Relaxed surfaces of Sb (R-3m)

Miller indices refer to the conventional cell with roughly a = 4.3 Å, c = 11.3 Å. A slab's termination, or an adsorbate's site, needn't be the most stable one. Unless it was free, the lattice is the bulk crystal's, which may come from another functional.

A (0001) slab (Sb8), relaxed in r2SCAN+D4:
8
Lattice="4.3268 0 0 -2.1634 3.7471 0 0 0 27.1878" pbc="T T F"
Sb 0 0 7.079
Sb 2.163 1.249 8.588
Sb 0 2.498 10.929
Sb 0 0 12.428
Sb 2.163 1.249 14.759
Sb 0 2.498 16.259
Sb 0 0 18.6
Sb 2.163 1.249 20.109

A (01-15) slab (Sb16), relaxed in r2SCAN+D4:
16
Lattice="4.3268 0 0 2.1634 7.3105 0 0 0 28.5532" pbc="T T F"
Sb 4.328 4.458 7.292
Sb 2.166 6.232 7.92
Sb 2.164 1.381 9.131
Sb 4.329 3.136 9.887
Sb 2.162 5.529 10.873
Sb 2.164 0.002 11.669
Sb 4.326 2.336 12.974
Sb 2.163 4.118 13.617
Sb 4.328 6.35 14.936
Sb 4.328 0.822 15.579
Sb 2.163 3.156 16.885
Sb 4.328 4.939 17.68
Sb 4.325 0.022 18.666
Sb 2.162 1.777 19.423
Sb 4.324 4.236 20.633
Sb 2.162 6.01 21.262

A (01-12) slab (Sb10), relaxed in r2SCAN+D4:
10
Lattice="4.3268 0 0 0 4.5477 0 0 0 27.0203" pbc="T T F"
Sb 2.163 0.726 7.433
Sb 0 2.604 7.426
Sb 0 2.97 10.347
Sb 2.163 0.367 10.357
Sb 2.163 0.737 13.514
Sb 0 2.614 13.506
Sb 2.163 0.381 16.673
Sb 0 2.985 16.663
Sb 2.163 0.747 19.594
Sb 0 2.625 19.587

A (02-21) slab (Sb16), relaxed in r2SCAN+D4:
16
Lattice="4.3268 0 0 -2.1634 7.7023 0 0 0 28.2093" pbc="T T F"
Sb 0.001 3.387 7.215
Sb 2.165 1.625 7.882
Sb 2.164 6.598 8.991
Sb 0.001 4.84 9.774
Sb 2.163 2.238 10.797
Sb 0.001 0.404 11.512
Sb 0 5.632 12.84
Sb 2.163 3.863 13.529
Sb 0 1.409 14.68
Sb 0 7.342 15.37
Sb 2.163 4.867 16.698
Sb 0 3.033 17.413
Sb 2.162 0.432 18.436
Sb 2.163 6.375 19.218
Sb -0.001 3.646 20.328
Sb 2.163 1.884 20.994
